Relaxed structures: V4Pd

In V4Pd at 12 GPa, every Pd atom was replaced by Co, Ni, Cu or Pt. Each began in the structure of V4Pd, and the atoms and the lattice relaxed at 12 GPa within its symmetry.

V4Pd (Fmmm), at 12 GPa, relaxed in AM05 (VASP):
{"group": "Fmmm", "cell": {"a": 3.002, "b": 4.17, "c": 20.102}, "sites": [["Pd", "4a", 0, 0, 0], ["V", "8i", 0, 0, 0.2003], ["V", "8i", 0, 0, 0.3959]]}

V4Pd (Fmmm), at 12 GPa, relaxed in r2SCAN-L (VASP):
{"group": "Fmmm", "cell": {"a": 3.043, "b": 4.212, "c": 20.268}, "sites": [["Pd", "4a", 0, 0, 0], ["V", "8i", 0, 0, 0.2004], ["V", "8i", 0, 0, 0.3958]]}

V4Pd (Fmmm), at 12 GPa, relaxed in r2SCAN+rVV10 (our DFT code):
{"group": "Fmmm", "cell": {"a": 3.028, "b": 4.197, "c": 20.071}, "sites": [["Pd", "4a", 0, 0, 0], ["V", "8i", 0, 0, 0.2004], ["V", "8i", 0, 0, 0.3958]]}

V4Pd (Fmmm), at 12 GPa, relaxed in HISS (our DFT code):
{"group": "Fmmm", "cell": {"a": 3.048, "b": 4.288, "c": 19.41}, "sites": [["Pd", "4a", 0, 0, 0], ["V", "8i", 0, 0, 0.2], ["V", "8i", 0, 0, 0.393]]}

V4Co (Fmmm), at 12 GPa, relaxed in r2SCAN (our DFT code):
{"group": "Fmmm", "cell": {"a": 2.984, "b": 4.02, "c": 19.83}, "sites": [["Co", "4a", 0, 0, 0], ["V", "8i", 0, 0, 0.1969], ["V", "8i", 0, 0, 0.4069]]}

V4Co (Fmmm), at 12 GPa, relaxed in PBEsol (our DFT code):
{"group": "Fmmm", "cell": {"a": 2.946, "b": 3.988, "c": 19.854}, "sites": [["Co", "4a", 0, 0, 0], ["V", "8i", 0, 0, 0.1974], ["V", "8i", 0, 0, 0.4064]]}

V4Co (Fmmm), at 12 GPa, relaxed in r2SCAN+rVV10 (our DFT code):
{"group": "Fmmm", "cell": {"a": 2.977, "b": 4.021, "c": 19.729}, "sites": [["Co", "4a", 0, 0, 0], ["V", "8i", 0, 0, 0.1972], ["V", "8i", 0, 0, 0.4068]]}

V4Co (Fmmm), at 12 GPa, relaxed in HISS (our DFT code):
{"group": "Fmmm", "cell": {"a": 3.03, "b": 3.826, "c": 20.127}, "sites": [["Co", "4a", 0, 0, 0], ["V", "8i", 0, 0, 0.1949], ["V", "8i", 0, 0, 0.4092]]}

V4Ni (Fmmm), at 12 GPa, relaxed in r2SCAN (our DFT code):
{"group": "Fmmm", "cell": {"a": 3.039, "b": 3.878, "c": 20.265}, "sites": [["Ni", "4a", 0, 0, 0], ["V", "8i", 0, 0, 0.1968], ["V", "8i", 0, 0, 0.4064]]}

V4Ni (Fmmm), at 12 GPa, relaxed in PBEsol (our DFT code):
{"group": "Fmmm", "cell": {"a": 2.987, "b": 3.877, "c": 20.213}, "sites": [["Ni", "4a", 0, 0, 0], ["V", "8i", 0, 0, 0.1975], ["V", "8i", 0, 0, 0.4057]]}

V4Ni (Fmmm), at 12 GPa, relaxed in r2SCAN+rVV10 (our DFT code):
{"group": "Fmmm", "cell": {"a": 3.034, "b": 3.864, "c": 20.224}, "sites": [["Ni", "4a", 0, 0, 0], ["V", "8i", 0, 0, 0.1967], ["V", "8i", 0, 0, 0.4065]]}

V4Ni (Fmmm), at 12 GPa, relaxed in HISS (our DFT code):
{"group": "Fmmm", "cell": {"a": 3.093, "b": 3.758, "c": 20.244}, "sites": [["Ni", "4a", 0, 0, 0], ["V", "8i", 0, 0, 0.1948], ["V", "8i", 0, 0, 0.4072]]}

V4Cu (Fmmm), at 12 GPa, relaxed in r2SCAN (our DFT code):
{"group": "Fmmm", "cell": {"a": 3.015, "b": 3.826, "c": 21.032}, "sites": [["Cu", "4a", 0, 0, 0], ["V", "8i", 0, 0, 0.199], ["V", "8i", 0, 0, 0.4021]]}

V4Cu (Fmmm), at 12 GPa, relaxed in PBEsol (our DFT code):
{"group": "Fmmm", "cell": {"a": 2.978, "b": 3.819, "c": 20.909}, "sites": [["Cu", "4a", 0, 0, 0], ["V", "8i", 0, 0, 0.1993], ["V", "8i", 0, 0, 0.4018]]}

V4Cu (Fmmm), at 12 GPa, relaxed in r2SCAN+rVV10 (our DFT code):
{"group": "Fmmm", "cell": {"a": 3.01, "b": 3.812, "c": 20.978}, "sites": [["Cu", "4a", 0, 0, 0], ["V", "8i", 0, 0, 0.199], ["V", "8i", 0, 0, 0.4023]]}

V4Cu (Fmmm), at 12 GPa, relaxed in HISS (our DFT code):
{"group": "Fmmm", "cell": {"a": 2.958, "b": 3.78, "c": 21.513}, "sites": [["Cu", "4a", 0, 0, 0], ["V", "8i", 0, 0, 0.2002], ["V", "8i", 0, 0, 0.4006]]}

V4Pt (Fmmm), at 12 GPa, relaxed in r2SCAN (our DFT code):
{"group": "Fmmm", "cell": {"a": 3.127, "b": 4.212, "c": 19.777}, "sites": [["Pt", "4a", 0, 0, 0], ["V", "8i", 0, 0, 0.2007], ["V", "8i", 0, 0, 0.3955]]}

V4Pt (Fmmm), at 12 GPa, relaxed in PBEsol (our DFT code):
{"group": "Fmmm", "cell": {"a": 3.084, "b": 4.185, "c": 19.8}, "sites": [["Pt", "4a", 0, 0, 0], ["V", "8i", 0, 0, 0.2006], ["V", "8i", 0, 0, 0.3955]]}

V4Pt (Fmmm), at 12 GPa, relaxed in AM05 (VASP):
{"group": "Fmmm", "cell": {"a": 3.079, "b": 4.177, "c": 19.83}, "sites": [["Pt", "4a", 0, 0, 0], ["V", "8i", 0, 0, 0.2006], ["V", "8i", 0, 0, 0.3957]]}

V4Pt (Fmmm), at 12 GPa, relaxed in r2SCAN-L (VASP):
{"group": "Fmmm", "cell": {"a": 3.131, "b": 4.221, "c": 19.921}, "sites": [["Pt", "4a", 0, 0, 0], ["V", "8i", 0, 0, 0.2007], ["V", "8i", 0, 0, 0.3955]]}

V4Pt (Fmmm), at 12 GPa, relaxed in r2SCAN+rVV10 (our DFT code):
{"group": "Fmmm", "cell": {"a": 3.114, "b": 4.203, "c": 19.749}, "sites": [["Pt", "4a", 0, 0, 0], ["V", "8i", 0, 0, 0.2007], ["V", "8i", 0, 0, 0.3956]]}

V4Pt (Fmmm), at 12 GPa, relaxed in HISS (our DFT code):
{"group": "Fmmm", "cell": {"a": 3.137, "b": 4.261, "c": 19.135}, "sites": [["Pt", "4a", 0, 0, 0], ["V", "8i", 0, 0, 0.2007], ["V", "8i", 0, 0, 0.3938]]}

V4Pt (Fmmm), at 12 GPa, relaxed in HSE06 (our DFT code):
{"group": "Fmmm", "cell": {"a": 3.121, "b": 4.245, "c": 19.428}, "sites": [["Pt", "4a", 0, 0, 0], ["V", "8i", 0, 0, 0.2008], ["V", "8i", 0, 0, 0.3941]]}
